Relaxed crystal structures

BiSbSe4 (R-3m), relaxed in r2SCAN+rVV10:
{"group": "R-3m", "cell": {"a": 3.928, "c": 36.438}, "sites": [["Bi", "3a", 0, 0, 0], ["Sb", "3b", 0, 0, 0.5], ["Se", "6c", 0, 0, 0.1219], ["Se", "6c", 0, 0, 0.2852]]}

BiSbSe4 (C2/m), relaxed in r2SCAN+rVV10:
{"group": "C2/m", "cell": {"a": 15.598, "b": 4.131, "c": 11.839, "beta": 110.81}, "sites": [["Bi", "4i", 0.1529, 0, 0.0408], ["Sb", "4i", 0.1561, 0, 0.5411], ["Se", "4i", 0.2891, 0.5, 0.1491], ["Se", "4i", 0.0184, 0.5, 0.9097], ["Se", "4i", 0.2909, 0.5, 0.6429], ["Se", "4i", 0.0274, 0.5, 0.4177]]}

BiSbSe4 (I41/acd), relaxed in r2SCAN+rVV10:
{"group": "I4_1/acd", "origin": 2, "cell": {"a": 11.76, "c": 20.75}, "sites": [["Bi", "8a", 0, 0.25, 0.375], ["Bi", "8b", 0, 0.25, 0.125], ["Sb", "16e", 0.0305, 0, 0.25], ["Se", "32g", 0.1428, 0.179, 0.2406], ["Se", "32g", 0.9154, 0.0149, 0.3498]]}

BiSbSe4 (P1), relaxed in r2SCAN+rVV10:
{"group": "P1", "cell": {"a": 4.092, "b": 13.984, "c": 23.988, "alpha": 89.83, "beta": 94.9, "gamma": 89.98}, "sites": [["Se", "1a", 0.077, 0, 0.1532], ["Se", "1a", 0.59, 0.2479, 0.1545], ["Se", "1a", 0.076, 0.4968, 0.1545], ["Se", "1a", 0.5847, 0.7453, 0.1537], ["Bi", "1a", 0.1182, 0.1657, 0.2213], ["Bi", "1a", 0.6143, 0.4144, 0.221], ["Bi", "1a", 0.1165, 0.6635, 0.2209], ["Bi", "1a", 0.6116, 0.9147, 0.2193], ["Se", "1a", 0.1536, 0.3316, 0.3035], ["Se", "1a", 0.6574, 0.5819, 0.3032], ["Se", "1a", 0.1555, 0.8326, 0.3021], ["Se", "1a", 0.6614, 0.081, 0.3029], ["Bi", "1a", 0.1984, -0.001, 0.3851], ["Bi", "1a", 0.6979, 0.2486, 0.3854], ["Bi", "1a", 0.1982, 0.4991, 0.3856], ["Bi", "1a", 0.6977, 0.7497, 0.3847], ["Se", "1a", 0.2299, 0.1657, 0.4522], ["Se", "1a", 0.732, 0.4159, 0.4522], ["Se", "1a", 0.2314, 0.6668, 0.4517], ["Se", "1a", 0.7336, 0.9159, 0.4519], ["Se", "1a", 0.2945, 0.3336, 0.5702], ["Se", "1a", 0.7913, 0.5826, 0.5702], ["Se", "1a", 0.2917, 0.8339, 0.5698], ["Se", "1a", 0.7859, 0.0834, 0.5695], ["Sb", "1a", 0.3269, -0.0005, 0.6326], ["Sb", "1a", 0.8173, 0.2506, 0.6346], ["Sb", "1a", 0.3238, 0.4994, 0.634], ["Sb", "1a", 0.8213, 0.7499, 0.6345], ["Se", "1a", 0.3702, 0.1691, 0.7126], ["Se", "1a", 0.8607, 0.4163, 0.7126], ["Se", "1a", 0.3627, 0.6677, 0.7114], ["Se", "1a", 0.8549, 0.9175, 0.7112], ["Sb", "1a", 0.3992, 0.3336, 0.7902], ["Sb", "1a", 0.8999, 0.5865, 0.7911], ["Sb", "1a", 0.4081, 0.8351, 0.789], ["Sb", "1a", 0.8968, 0.0835, 0.7899], ["Se", "1a", 0.4462, 0.0007, 0.8535], ["Se", "1a", 0.927, 0.2484, 0.8542], ["Se", "1a", 0.4355, 0.5055, 0.8546], ["Se", "1a", 0.9239, 0.7528, 0.8533], ["Se", "1a", 0.4403, 0.1239, 0.0032], ["Se", "1a", 0.0858, 0.2552, 0.0241], ["Se", "1a", 0.2412, 0.3745, 0.9606], ["Se", "1a", 0.4609, 0.4923, 0.0251], ["Se", "1a", 0.0865, 0.6238, 0.0038], ["Se", "1a", 0.4424, 0.7552, 0.9824], ["Se", "1a", 0.284, 0.8735, 0.0461], ["Se", "1a", 0.0647, -0.0078, 0.9824]]}

BiSbSe4 (C2/m), relaxed in r2SCAN+rVV10:
{"group": "C2/m", "cell": {"a": 15.915, "b": 4.129, "c": 11.81, "beta": 113.22}, "sites": [["Bi", "4i", 0.156, 0, 0.1135], ["Sb", "4i", 0.1531, 0, 0.6134], ["Se", "4i", 0.2948, 0.5, 0.1477], ["Se", "4i", 0.0225, 0.5, 0.1098], ["Se", "4i", 0.2851, 0.5, 0.6402], ["Se", "4i", 0.0245, 0.5, 0.6094]]}

BiSbSe4 (C2/m), relaxed in r2SCAN+rVV10:
{"group": "C2/m", "cell": {"a": 14.533, "b": 4.135, "c": 10.969, "beta": 92.25}, "sites": [["Bi", "4i", 0.3367, 0, 0.1203], ["Sb", "4i", 0.3366, 0.5, 0.6159], ["Se", "4i", 0.1885, 0.5, 0.1224], ["Se", "4i", 0.4802, 0.5, 0.1031], ["Se", "4i", 0.1914, 0, 0.6176], ["Se", "4i", 0.4746, 0, 0.6011]]}

BiSbSe4 (P-1), relaxed in r2SCAN+rVV10:
{"group": "P-1", "cell": {"a": 8.533, "b": 8.231, "c": 12.114, "alpha": 89.78, "beta": 125.31, "gamma": 76.01}, "sites": [["Bi", "2i", 0.3932, 0.9018, 0.0917], ["Sb", "2i", 0.3818, 0.4008, 0.0795], ["Sb", "2i", 0.2364, 0.9401, 0.41], ["Bi", "2i", 0.2219, 0.4451, 0.3989], ["Se", "2i", 0.6788, 0.087, 0.1587], ["Se", "2i", 0.6857, 0.5724, 0.1599], ["Se", "2i", 0.0728, 0.2374, 0.9388], ["Se", "2i", 0.0664, 0.7318, 0.9373], ["Se", "2i", 0.4198, 0.1399, 0.3458], ["Se", "2i", 0.4177, 0.6532, 0.347], ["Se", "2i", 0.17, 0.2061, 0.5485], ["Se", "2i", 0.1767, 0.7074, 0.5498]]}
